Relaxed structures from a DFT study of these cases:
- a 2-atom Sn cluster on Mo(110)
- a single Sn adatom on Mo(110)
- a 3-atom Sn cluster on Mo(110)
- a 4-atom Sn cluster on Mo(110)
- a 5-atom Sn cluster on Mo(110)
- a 6-atom Sn cluster on Mo(110)

They can include metastable forms and reference structures, such as a clean host or a free molecule. Learned potentials proposed many of the starting structures, and made any amorphous part.

A slab (Mo96Sn), relaxed in r2SCAN+rVV10 with the first 48 atoms held:
97
Lattice="10.8887 -7.6995 0 7.2591 10.266 0 0 0 25.2" pbc="T T F"
Mo 7.259 -5.133 2
Mo 9.981 -5.133 2
Mo 3.63 -2.566 2
Mo 6.352 -2.566 2
Mo 9.074 -2.566 2
Mo 11.796 -2.566 2
Mo 0 0 2
Mo 2.722 0 2
Mo 5.444 0 2
Mo 8.166 0 2
Mo 10.889 0 2
Mo 13.611 0 2
Mo 1.815 2.566 2
Mo 4.537 2.566 2
Mo 7.259 2.566 2
Mo 9.981 2.566 2
Mo 12.704 2.566 2
Mo 15.426 2.566 2
Mo 3.63 5.133 2
Mo 6.352 5.133 2
Mo 9.074 5.133 2
Mo 11.796 5.133 2
Mo 5.444 7.7 2
Mo 8.166 7.7 2
Mo 9.074 -6.416 4.223
Mo 5.444 -3.85 4.223
Mo 8.166 -3.85 4.223
Mo 10.889 -3.85 4.223
Mo 1.815 -1.283 4.223
Mo 4.537 -1.283 4.223
Mo 7.259 -1.283 4.223
Mo 9.981 -1.283 4.223
Mo 12.704 -1.283 4.223
Mo 0.907 1.283 4.223
Mo 3.63 1.283 4.223
Mo 6.352 1.283 4.223
Mo 9.074 1.283 4.223
Mo 11.796 1.283 4.223
Mo 14.518 1.283 4.223
Mo 2.722 3.85 4.223
Mo 5.444 3.85 4.223
Mo 8.166 3.85 4.223
Mo 10.889 3.85 4.223
Mo 13.611 3.85 4.223
Mo 4.537 6.416 4.223
Mo 7.259 6.416 4.223
Mo 9.981 6.416 4.223
Mo 6.352 8.983 4.223
Mo 8.162 -0.007 6.44
Mo 11.801 5.14 6.44
Mo 7.264 -5.134 6.458
Mo 9.984 -5.135 6.452
Mo 3.628 -2.563 6.458
Mo 6.352 -2.567 6.456
Mo 9.076 -2.571 6.457
Mo 11.799 -2.565 6.451
Mo 2.719 0.002 6.451
Mo 5.44 0.001 6.458
Mo 10.889 -0.005 6.456
Mo 13.605 0.004 6.457
Mo 1.816 2.568 6.451
Mo 4.537 2.57 6.451
Mo 7.254 2.565 6.456
Mo 9.981 2.566 6.454
Mo 12.708 2.567 6.456
Mo 15.425 2.563 6.451
Mo 3.631 5.136 6.458
Mo 6.356 5.13 6.456
Mo 9.073 5.138 6.456
Mo 5.443 7.697 6.458
Mo 8.164 7.698 6.451
Mo 7.258 10.264 6.451
Mo 8.172 -3.854 8.591
Mo 10.896 -3.853 8.585
Mo 5.445 -3.848 8.572
Mo 4.531 -1.28 8.592
Mo 7.258 -1.285 8.571
Mo 9.994 -1.299 8.59
Mo 12.7 -1.277 8.589
Mo 15.424 -1.283 8.588
Mo 9.029 1.218 8.59
Mo 0.907 1.283 8.583
Mo 3.625 1.289 8.585
Mo 6.334 1.29 8.59
Mo 11.787 1.289 8.647
Mo 14.51 1.284 8.589
Mo 2.72 3.849 8.586
Mo 5.452 3.849 8.588
Mo 8.171 3.846 8.647
Mo 13.629 3.842 8.59
Mo 16.338 3.843 8.585
Mo 10.935 3.913 8.59
Mo 7.263 6.408 8.588
Mo 9.969 6.43 8.591
Mo 6.351 8.983 8.586
Mo 9.067 8.984 8.584
Sn 9.974 2.571 10.766

A slab (Mo96Sn), relaxed in RPBE with the first 48 atoms held:
97
Lattice="10.9981 -7.7769 0 7.3321 10.3691 0 0 0 25.4533" pbc="T T F"
Mo 7.332 -5.185 2.02
Mo 10.081 -5.185 2.02
Mo 3.667 -2.592 2.02
Mo 6.416 -2.592 2.02
Mo 9.165 -2.592 2.02
Mo 11.915 -2.592 2.02
Mo 0 0 2.02
Mo 2.749 0 2.02
Mo 5.499 0 2.02
Mo 8.248 0 2.02
Mo 10.998 0 2.02
Mo 13.748 0 2.02
Mo 1.833 2.592 2.02
Mo 4.583 2.592 2.02
Mo 7.332 2.592 2.02
Mo 10.081 2.592 2.02
Mo 12.832 2.592 2.02
Mo 15.581 2.592 2.02
Mo 3.667 5.185 2.02
Mo 6.416 5.185 2.02
Mo 9.165 5.185 2.02
Mo 11.915 5.185 2.02
Mo 5.499 7.777 2.02
Mo 8.248 7.777 2.02
Mo 9.165 -6.481 4.265
Mo 5.499 -3.889 4.265
Mo 8.248 -3.889 4.265
Mo 10.998 -3.889 4.265
Mo 1.833 -1.296 4.265
Mo 4.583 -1.296 4.265
Mo 7.332 -1.296 4.265
Mo 10.081 -1.296 4.265
Mo 12.832 -1.296 4.265
Mo 0.916 1.296 4.265
Mo 3.667 1.296 4.265
Mo 6.416 1.296 4.265
Mo 9.165 1.296 4.265
Mo 11.915 1.296 4.265
Mo 14.664 1.296 4.265
Mo 2.749 3.889 4.265
Mo 5.499 3.889 4.265
Mo 8.248 3.889 4.265
Mo 10.998 3.889 4.265
Mo 13.748 3.889 4.265
Mo 4.583 6.48 4.265
Mo 7.332 6.48 4.265
Mo 10.081 6.48 4.265
Mo 6.416 9.073 4.265
Mo 7.335 -5.185 6.523
Mo 10.084 -5.186 6.518
Mo 3.665 -2.59 6.523
Mo 6.416 -2.592 6.52
Mo 9.166 -2.595 6.523
Mo 11.918 -2.59 6.516
Mo 2.747 0.002 6.518
Mo 5.496 0 6.523
Mo 8.244 -0.006 6.503
Mo 10.997 -0.005 6.522
Mo 13.741 0.005 6.524
Mo 1.834 2.594 6.517
Mo 4.584 2.596 6.517
Mo 7.328 2.59 6.52
Mo 10.082 2.592 6.517
Mo 12.835 2.595 6.522
Mo 15.58 2.589 6.517
Mo 3.668 5.188 6.524
Mo 6.422 5.18 6.526
Mo 9.166 5.19 6.52
Mo 11.919 5.191 6.503
Mo 5.497 7.774 6.523
Mo 8.245 7.774 6.517
Mo 7.331 10.367 6.517
Mo 5.498 -3.889 8.651
Mo 8.253 -3.891 8.668
Mo 11.005 -3.891 8.662
Mo 4.578 -1.293 8.667
Mo 7.333 -1.295 8.651
Mo 10.091 -1.305 8.669
Mo 12.828 -1.29 8.665
Mo 9.123 1.238 8.675
Mo 0.917 1.296 8.662
Mo 3.662 1.302 8.662
Mo 6.404 1.301 8.669
Mo 11.901 1.306 8.726
Mo 14.657 1.297 8.666
Mo 2.749 3.887 8.664
Mo 5.507 3.888 8.665
Mo 8.26 3.88 8.725
Mo 11.039 3.948 8.675
Mo 13.759 3.883 8.669
Mo 16.502 3.883 8.662
Mo 4.582 6.481 8.666
Mo 7.335 6.473 8.665
Mo 10.073 6.49 8.669
Mo 6.417 9.074 8.664
Mo 9.158 9.075 8.662
Sn 10.066 2.603 10.914

A slab (Mo96Sn), relaxed in PBEsol with the first 48 atoms held:
97
Lattice="10.8412 -7.6659 0 7.2275 10.2212 0 0 0 25.0901" pbc="T T F"
Mo 7.227 -5.111 1.991
Mo 9.938 -5.111 1.991
Mo 3.614 -2.555 1.991
Mo 6.324 -2.555 1.991
Mo 9.034 -2.555 1.991
Mo 11.745 -2.555 1.991
Mo 0 0 1.991
Mo 2.71 0 1.991
Mo 5.42 0 1.991
Mo 8.13 0 1.991
Mo 10.841 0 1.991
Mo 13.552 0 1.991
Mo 1.807 2.555 1.991
Mo 4.517 2.555 1.991
Mo 7.227 2.555 1.991
Mo 9.937 2.555 1.991
Mo 12.649 2.555 1.991
Mo 15.359 2.555 1.991
Mo 3.614 5.111 1.991
Mo 6.324 5.111 1.991
Mo 9.035 5.111 1.991
Mo 11.745 5.111 1.991
Mo 5.42 7.666 1.991
Mo 8.13 7.666 1.991
Mo 9.034 -6.388 4.205
Mo 5.42 -3.833 4.205
Mo 8.13 -3.833 4.205
Mo 10.841 -3.833 4.205
Mo 1.807 -1.277 4.205
Mo 4.517 -1.277 4.205
Mo 7.227 -1.278 4.205
Mo 9.938 -1.278 4.205
Mo 12.649 -1.277 4.205
Mo 0.903 1.277 4.205
Mo 3.614 1.277 4.205
Mo 6.324 1.277 4.205
Mo 9.034 1.277 4.205
Mo 11.745 1.277 4.205
Mo 14.455 1.277 4.205
Mo 2.71 3.833 4.205
Mo 5.42 3.833 4.205
Mo 8.13 3.833 4.205
Mo 10.841 3.833 4.205
Mo 13.552 3.833 4.205
Mo 4.517 6.388 4.205
Mo 7.227 6.388 4.205
Mo 9.938 6.388 4.205
Mo 6.324 8.944 4.205
Mo 7.23 -5.111 6.425
Mo 9.94 -5.112 6.42
Mo 3.612 -2.553 6.425
Mo 6.324 -2.555 6.422
Mo 9.036 -2.557 6.425
Mo 11.747 -2.553 6.42
Mo 2.708 0.002 6.42
Mo 5.418 0.001 6.425
Mo 8.127 -0.005 6.406
Mo 10.841 -0.004 6.424
Mo 13.546 0.004 6.429
Mo 1.809 2.558 6.42
Mo 4.519 2.558 6.418
Mo 7.224 2.555 6.425
Mo 9.938 2.555 6.42
Mo 12.652 2.557 6.424
Mo 15.357 2.552 6.42
Mo 3.616 5.114 6.427
Mo 6.33 5.106 6.427
Mo 9.034 5.114 6.425
Mo 11.748 5.116 6.406
Mo 5.418 7.663 6.426
Mo 8.129 7.663 6.419
Mo 7.226 10.219 6.42
Mo 9.038 -6.391 8.54
Mo 5.42 -3.833 8.529
Mo 8.136 -3.835 8.543
Mo 10.846 -3.834 8.539
Mo 1.803 -1.275 8.54
Mo 4.513 -1.274 8.543
Mo 7.228 -1.276 8.529
Mo 9.948 -1.29 8.547
Mo 12.643 -1.268 8.543
Mo 8.991 1.217 8.544
Mo 0.904 1.278 8.538
Mo 3.611 1.281 8.54
Mo 6.308 1.282 8.547
Mo 14.446 1.281 8.543
Mo 2.712 3.833 8.537
Mo 5.428 3.831 8.543
Mo 13.568 3.829 8.547
Mo 10.884 3.894 8.543
Mo 4.52 6.388 8.542
Mo 7.233 6.383 8.543
Mo 9.928 6.403 8.547
Mo 6.325 8.944 8.538
Mo 11.735 1.285 8.599
Mo 8.145 3.824 8.601
Sn 9.955 2.544 10.725

A slab (Mo96Sn2), relaxed in r2SCAN+rVV10 with the first 48 atoms held:
98
Lattice="10.8887 -7.6995 0 7.2591 10.266 0 0 0 25.2" pbc="T T F"
Mo 7.259 -5.133 2
Mo 9.981 -5.133 2
Mo 3.63 -2.566 2
Mo 6.352 -2.566 2
Mo 9.074 -2.566 2
Mo 11.796 -2.566 2
Mo 0 0 2
Mo 2.722 0 2
Mo 5.444 0 2
Mo 8.166 0 2
Mo 10.889 0 2
Mo 13.611 0 2
Mo 1.815 2.566 2
Mo 4.537 2.566 2
Mo 7.259 2.566 2
Mo 9.981 2.566 2
Mo 12.704 2.566 2
Mo 15.426 2.566 2
Mo 3.63 5.133 2
Mo 6.352 5.133 2
Mo 9.074 5.133 2
Mo 11.796 5.133 2
Mo 5.444 7.7 2
Mo 8.166 7.7 2
Mo 9.074 -6.416 4.223
Mo 5.444 -3.85 4.223
Mo 8.166 -3.85 4.223
Mo 10.889 -3.85 4.223
Mo 1.815 -1.283 4.223
Mo 4.537 -1.283 4.223
Mo 7.259 -1.283 4.223
Mo 9.981 -1.283 4.223
Mo 12.704 -1.283 4.223
Mo 0.907 1.283 4.223
Mo 3.63 1.283 4.223
Mo 6.352 1.283 4.223
Mo 9.074 1.283 4.223
Mo 11.796 1.283 4.223
Mo 14.518 1.283 4.223
Mo 2.722 3.85 4.223
Mo 5.444 3.85 4.223
Mo 8.166 3.85 4.223
Mo 10.889 3.85 4.223
Mo 13.611 3.85 4.223
Mo 4.537 6.416 4.223
Mo 7.259 6.416 4.223
Mo 9.981 6.416 4.223
Mo 6.352 8.983 4.223
Mo 10.89 -7.694 6.448
Mo 6.343 -2.575 6.443
Mo 13.61 -0.005 6.448
Mo 7.268 2.575 6.443
Mo 9.993 2.58 6.431
Mo 10.877 7.686 6.431
Mo 7.263 -5.133 6.454
Mo 9.985 -5.13 6.454
Mo 9.068 -2.561 6.468
Mo 11.79 -2.564 6.46
Mo 14.514 -2.569 6.454
Mo 2.72 0.001 6.458
Mo 5.447 0.003 6.457
Mo 8.164 -0.003 6.457
Mo 10.891 -0.001 6.458
Mo 16.331 0 6.451
Mo 1.821 2.564 6.46
Mo 4.542 2.561 6.468
Mo 12.707 2.564 6.454
Mo 15.428 2.566 6.451
Mo 6.347 5.133 6.454
Mo 9.071 5.136 6.457
Mo 11.799 5.13 6.457
Mo 8.163 7.702 6.454
Mo 8.168 -3.859 8.591
Mo 10.882 -3.849 8.588
Mo 1.796 -1.27 8.587
Mo 4.503 -1.345 8.585
Mo 7.199 -1.347 8.633
Mo 12.689 -1.283 8.588
Mo 15.422 -1.275 8.583
Mo 0.921 1.283 8.588
Mo 6.411 1.347 8.633
Mo 9.108 1.345 8.585
Mo 11.815 1.27 8.587
Mo 14.515 1.277 8.582
Mo 2.728 3.849 8.588
Mo 10.889 3.841 8.574
Mo 13.62 3.841 8.591
Mo 16.336 3.841 8.582
Mo 5.443 3.859 8.591
Mo 8.157 3.875 8.584
Mo 7.249 6.425 8.591
Mo 9.98 6.424 8.574
Mo 12.713 6.391 8.584
Mo 6.354 8.989 8.582
Mo 9.969 -1.29 8.65
Mo 3.642 1.29 8.65
Sn 5.33 -0.038 10.856
Sn 8.281 0.038 10.856

A slab (Mo96Sn2), relaxed in RPBE with the first 48 atoms held:
98
Lattice="10.9981 -7.7769 0 7.3321 10.3691 0 0 0 25.4533" pbc="T T F"
Mo 7.332 -5.185 2.02
Mo 10.081 -5.185 2.02
Mo 3.667 -2.592 2.02
Mo 6.416 -2.592 2.02
Mo 9.165 -2.592 2.02
Mo 11.915 -2.592 2.02
Mo 0 0 2.02
Mo 2.749 0 2.02
Mo 5.499 0 2.02
Mo 8.248 0 2.02
Mo 10.998 0 2.02
Mo 13.748 0 2.02
Mo 1.833 2.592 2.02
Mo 4.583 2.592 2.02
Mo 7.332 2.592 2.02
Mo 10.081 2.592 2.02
Mo 12.832 2.592 2.02
Mo 15.581 2.592 2.02
Mo 3.667 5.185 2.02
Mo 6.416 5.185 2.02
Mo 9.165 5.185 2.02
Mo 11.915 5.185 2.02
Mo 5.499 7.777 2.02
Mo 8.248 7.777 2.02
Mo 9.165 -6.481 4.265
Mo 5.499 -3.889 4.265
Mo 8.248 -3.889 4.265
Mo 10.998 -3.889 4.265
Mo 1.833 -1.296 4.265
Mo 4.583 -1.296 4.265
Mo 7.332 -1.296 4.265
Mo 10.081 -1.296 4.265
Mo 12.832 -1.296 4.265
Mo 0.916 1.296 4.265
Mo 3.667 1.296 4.265
Mo 6.416 1.296 4.265
Mo 9.165 1.296 4.265
Mo 11.915 1.296 4.265
Mo 14.664 1.296 4.265
Mo 2.749 3.889 4.265
Mo 5.499 3.889 4.265
Mo 8.248 3.889 4.265
Mo 10.998 3.889 4.265
Mo 13.748 3.889 4.265
Mo 4.583 6.48 4.265
Mo 7.332 6.48 4.265
Mo 10.081 6.48 4.265
Mo 6.416 9.073 4.265
Mo 11 -7.771 6.513
Mo 7.336 -5.184 6.519
Mo 10.086 -5.181 6.519
Mo 6.406 -2.6 6.509
Mo 9.157 -2.587 6.534
Mo 11.907 -2.59 6.525
Mo 2.748 0 6.523
Mo 5.503 0.003 6.521
Mo 8.245 -0.003 6.521
Mo 11 0 6.523
Mo 13.746 -0.006 6.513
Mo 16.495 0 6.516
Mo 1.841 2.59 6.525
Mo 4.59 2.587 6.534
Mo 7.341 2.6 6.509
Mo 10.092 2.606 6.494
Mo 12.834 2.59 6.52
Mo 15.583 2.592 6.516
Mo 3.662 5.181 6.519
Mo 6.411 5.184 6.519
Mo 9.161 5.188 6.523
Mo 11.918 5.181 6.523
Mo 8.246 7.779 6.52
Mo 10.987 7.764 6.494
Mo 10.997 3.879 8.65
Mo 10.082 6.49 8.65
Mo 8.248 -3.895 8.672
Mo 10.991 -3.886 8.666
Mo 4.551 -1.353 8.666
Mo 7.274 -1.354 8.721
Mo 1.817 -1.283 8.668
Mo 10.068 -1.303 8.725
Mo 12.815 -1.295 8.666
Mo 15.578 -1.288 8.66
Mo 0.932 1.295 8.666
Mo 3.68 1.303 8.725
Mo 11.931 1.283 8.668
Mo 14.661 1.29 8.66
Mo 6.474 1.354 8.72
Mo 9.197 1.353 8.665
Mo 2.756 3.886 8.666
Mo 5.5 3.895 8.672
Mo 8.239 3.91 8.663
Mo 13.756 3.881 8.668
Mo 16.5 3.881 8.66
Mo 7.324 6.488 8.668
Mo 12.84 6.459 8.663
Mo 6.419 9.079 8.66
Sn 5.359 -0.039 11.003
Sn 8.389 0.039 11.003

A slab (Mo96Sn2), relaxed in PBEsol with the first 48 atoms held:
98
Lattice="10.8412 -7.6659 0 7.2275 10.2212 0 0 0 25.0901" pbc="T T F"
Mo 7.227 -5.111 1.991
Mo 9.938 -5.111 1.991
Mo 3.614 -2.555 1.991
Mo 6.324 -2.555 1.991
Mo 9.034 -2.555 1.991
Mo 11.745 -2.555 1.991
Mo 0 0 1.991
Mo 2.71 0 1.991
Mo 5.42 0 1.991
Mo 8.13 0 1.991
Mo 10.841 0 1.991
Mo 13.552 0 1.991
Mo 1.807 2.555 1.991
Mo 4.517 2.555 1.991
Mo 7.227 2.555 1.991
Mo 9.937 2.555 1.991
Mo 12.649 2.555 1.991
Mo 15.359 2.555 1.991
Mo 3.614 5.111 1.991
Mo 6.324 5.111 1.991
Mo 9.035 5.111 1.991
Mo 11.745 5.111 1.991
Mo 5.42 7.666 1.991
Mo 8.13 7.666 1.991
Mo 9.034 -6.388 4.205
Mo 5.42 -3.833 4.205
Mo 8.13 -3.833 4.205
Mo 10.841 -3.833 4.205
Mo 1.807 -1.277 4.205
Mo 4.517 -1.277 4.205
Mo 7.227 -1.278 4.205
Mo 9.938 -1.278 4.205
Mo 12.649 -1.277 4.205
Mo 0.903 1.277 4.205
Mo 3.614 1.277 4.205
Mo 6.324 1.277 4.205
Mo 9.034 1.277 4.205
Mo 11.745 1.277 4.205
Mo 14.455 1.277 4.205
Mo 2.71 3.833 4.205
Mo 5.42 3.833 4.205
Mo 8.13 3.833 4.205
Mo 10.841 3.833 4.205
Mo 13.552 3.833 4.205
Mo 4.517 6.388 4.205
Mo 7.227 6.388 4.205
Mo 9.938 6.388 4.205
Mo 6.324 8.944 4.205
Mo 10.843 -7.661 6.416
Mo 7.232 -5.109 6.422
Mo 9.942 -5.107 6.421
Mo 6.315 -2.563 6.411
Mo 9.028 -2.551 6.437
Mo 11.737 -2.553 6.428
Mo 2.709 0.002 6.427
Mo 5.423 0.004 6.424
Mo 8.128 -0.004 6.424
Mo 10.843 -0.002 6.427
Mo 13.55 -0.005 6.416
Mo 16.26 0 6.418
Mo 1.814 2.553 6.428
Mo 4.524 2.55 6.438
Mo 7.236 2.563 6.411
Mo 9.948 2.568 6.397
Mo 12.65 2.552 6.423
Mo 15.36 2.556 6.418
Mo 3.61 5.107 6.422
Mo 6.319 5.109 6.422
Mo 9.031 5.114 6.426
Mo 11.748 5.108 6.426
Mo 8.129 7.669 6.423
Mo 10.831 7.653 6.397
Mo 10.835 -3.831 8.543
Mo 1.789 -1.265 8.547
Mo 4.48 -1.337 8.537
Mo 12.634 -1.276 8.543
Mo 15.355 -1.271 8.536
Mo 0.918 1.276 8.543
Mo 9.071 1.338 8.537
Mo 11.762 1.265 8.546
Mo 14.452 1.273 8.537
Mo 2.717 3.831 8.543
Mo 10.841 3.824 8.528
Mo 13.559 3.825 8.545
Mo 16.265 3.826 8.536
Mo 8.121 3.858 8.542
Mo 7.219 6.396 8.545
Mo 9.938 6.397 8.528
Mo 12.658 6.364 8.542
Mo 6.327 8.948 8.537
Mo 8.131 -3.842 8.551
Mo 7.169 -1.337 8.586
Mo 9.925 -1.284 8.604
Mo 3.626 1.284 8.604
Mo 6.383 1.337 8.586
Mo 5.42 3.842 8.551
Sn 5.297 -0.036 10.808
Sn 8.255 0.036 10.808

A slab (Mo96Sn3), relaxed in r2SCAN+rVV10 with the first 48 atoms held:
99
Lattice="10.8887 -7.6995 0 7.2591 10.266 0 0 0 25.2" pbc="T T F"
Mo 7.259 -5.133 2
Mo 9.981 -5.133 2
Mo 3.63 -2.566 2
Mo 6.352 -2.566 2
Mo 9.074 -2.566 2
Mo 11.796 -2.566 2
Mo 0 0 2
Mo 2.722 0 2
Mo 5.444 0 2
Mo 8.166 0 2
Mo 10.889 0 2
Mo 13.611 0 2
Mo 1.815 2.566 2
Mo 4.537 2.566 2
Mo 7.259 2.566 2
Mo 9.981 2.566 2
Mo 12.704 2.566 2
Mo 15.426 2.566 2
Mo 3.63 5.133 2
Mo 6.352 5.133 2
Mo 9.074 5.133 2
Mo 11.796 5.133 2
Mo 5.444 7.7 2
Mo 8.166 7.7 2
Mo 9.074 -6.416 4.223
Mo 5.444 -3.85 4.223
Mo 8.166 -3.85 4.223
Mo 10.889 -3.85 4.223
Mo 1.815 -1.283 4.223
Mo 4.537 -1.283 4.223
Mo 7.259 -1.283 4.223
Mo 9.981 -1.283 4.223
Mo 12.704 -1.283 4.223
Mo 0.907 1.283 4.223
Mo 3.63 1.283 4.223
Mo 6.352 1.283 4.223
Mo 9.074 1.283 4.223
Mo 11.796 1.283 4.223
Mo 14.518 1.283 4.223
Mo 2.722 3.85 4.223
Mo 5.444 3.85 4.223
Mo 8.166 3.85 4.223
Mo 10.889 3.85 4.223
Mo 13.611 3.85 4.223
Mo 4.537 6.416 4.223
Mo 7.259 6.416 4.223
Mo 9.981 6.416 4.223
Mo 6.352 8.983 4.223
Mo 9.973 -5.138 6.447
Mo 6.35 -2.576 6.447
Mo 2.725 0.004 6.45
Mo 10.897 0.012 6.446
Mo 13.62 0.011 6.43
Mo 9.988 2.578 6.43
Mo 6.347 5.127 6.446
Mo 14.503 5.112 6.427
Mo 8.167 7.7 6.449
Mo 12.701 -5.127 6.469
Mo 3.63 -2.562 6.451
Mo 9.076 -2.563 6.455
Mo 11.787 -2.567 6.465
Mo 0.004 0.002 6.451
Mo 5.45 -0.001 6.47
Mo 8.168 -0.008 6.465
Mo 4.536 2.566 6.462
Mo 7.256 2.569 6.46
Mo 12.704 2.568 6.457
Mo 15.429 2.562 6.454
Mo 3.632 5.131 6.46
Mo 9.071 5.134 6.453
Mo 11.791 5.135 6.454
Mo 5.446 7.697 6.453
Mo 8.131 -3.901 8.591
Mo 10.836 -3.9 8.628
Mo 4.535 -1.284 8.595
Mo 7.229 -1.349 8.628
Mo 12.728 -1.222 8.586
Mo 0.907 1.281 8.595
Mo 3.627 1.28 8.591
Mo 9.124 1.327 8.586
Mo 11.809 1.301 8.594
Mo 14.522 1.271 8.572
Mo 5.435 3.837 8.59
Mo 10.876 3.849 8.572
Mo 16.349 3.829 8.581
Mo 8.154 3.864 8.586
Mo 13.618 3.859 8.576
Mo 4.554 6.41 8.586
Mo 7.253 6.408 8.579
Mo 9.975 6.422 8.589
Mo 12.679 6.424 8.581
Mo 6.359 8.979 8.589
Mo 9.07 8.977 8.577
Mo 13.602 -3.856 8.652
Mo 10.025 -1.221 8.681
Mo 6.349 1.273 8.652
Sn 11.926 -2.532 10.856
Sn 8.156 0.135 10.856
Sn 8.939 -2.758 10.973

A slab (Mo96Sn3), relaxed in RPBE with the first 48 atoms held:
99
Lattice="10.9981 -7.7769 0 7.3321 10.3691 0 0 0 25.4533" pbc="T T F"
Mo 7.332 -5.185 2.02
Mo 10.081 -5.185 2.02
Mo 3.667 -2.592 2.02
Mo 6.416 -2.592 2.02
Mo 9.165 -2.592 2.02
Mo 11.915 -2.592 2.02
Mo 0 0 2.02
Mo 2.749 0 2.02
Mo 5.499 0 2.02
Mo 8.248 0 2.02
Mo 10.998 0 2.02
Mo 13.748 0 2.02
Mo 1.833 2.592 2.02
Mo 4.583 2.592 2.02
Mo 7.332 2.592 2.02
Mo 10.081 2.592 2.02
Mo 12.832 2.592 2.02
Mo 15.581 2.592 2.02
Mo 3.667 5.185 2.02
Mo 6.416 5.185 2.02
Mo 9.165 5.185 2.02
Mo 11.915 5.185 2.02
Mo 5.499 7.777 2.02
Mo 8.248 7.777 2.02
Mo 9.165 -6.481 4.265
Mo 5.499 -3.889 4.265
Mo 8.248 -3.889 4.265
Mo 10.998 -3.889 4.265
Mo 1.833 -1.296 4.265
Mo 4.583 -1.296 4.265
Mo 7.332 -1.296 4.265
Mo 10.081 -1.296 4.265
Mo 12.832 -1.296 4.265
Mo 0.916 1.296 4.265
Mo 3.667 1.296 4.265
Mo 6.416 1.296 4.265
Mo 9.165 1.296 4.265
Mo 11.915 1.296 4.265
Mo 14.664 1.296 4.265
Mo 2.749 3.889 4.265
Mo 5.499 3.889 4.265
Mo 8.248 3.889 4.265
Mo 10.998 3.889 4.265
Mo 13.748 3.889 4.265
Mo 4.583 6.48 4.265
Mo 7.332 6.48 4.265
Mo 10.081 6.48 4.265
Mo 6.416 9.073 4.265
Mo 10.073 -5.188 6.512
Mo 12.827 -5.178 6.535
Mo 3.667 -2.587 6.516
Mo 6.415 -2.602 6.512
Mo 9.168 -2.588 6.521
Mo 11.904 -2.592 6.53
Mo 0.004 0.003 6.516
Mo 2.753 0.005 6.515
Mo 5.507 -0.002 6.535
Mo 8.252 -0.01 6.531
Mo 11.006 0.011 6.513
Mo 13.756 0.01 6.494
Mo 4.582 2.591 6.527
Mo 7.33 2.594 6.524
Mo 10.089 2.603 6.494
Mo 12.831 2.593 6.522
Mo 15.585 2.588 6.519
Mo 3.668 5.183 6.524
Mo 6.411 5.178 6.511
Mo 9.162 5.185 6.518
Mo 11.909 5.187 6.519
Mo 14.65 5.165 6.49
Mo 5.5 7.774 6.518
Mo 8.249 7.777 6.514
Mo 14.666 1.284 8.649
Mo 10.986 3.886 8.649
Mo 11.913 -6.481 8.674
Mo 8.216 -3.935 8.669
Mo 10.948 -3.933 8.713
Mo 13.739 -3.895 8.725
Mo 7.306 -1.358 8.713
Mo 4.583 -1.298 8.674
Mo 12.852 -1.238 8.667
Mo 3.664 1.294 8.668
Mo 6.412 1.285 8.725
Mo 9.213 1.335 8.667
Mo 11.925 1.311 8.672
Mo 5.49 3.875 8.668
Mo 8.238 3.9 8.665
Mo 13.755 3.899 8.65
Mo 16.513 3.871 8.66
Mo 4.597 6.474 8.665
Mo 7.326 6.472 8.657
Mo 10.076 6.486 8.666
Mo 12.81 6.49 8.66
Mo 6.423 9.07 8.666
Mo 9.161 9.068 8.655
Mo 10.123 -1.238 8.774
Sn 12.072 -2.561 11.002
Sn 8.225 0.16 11.003
Sn 9.005 -2.818 11.125
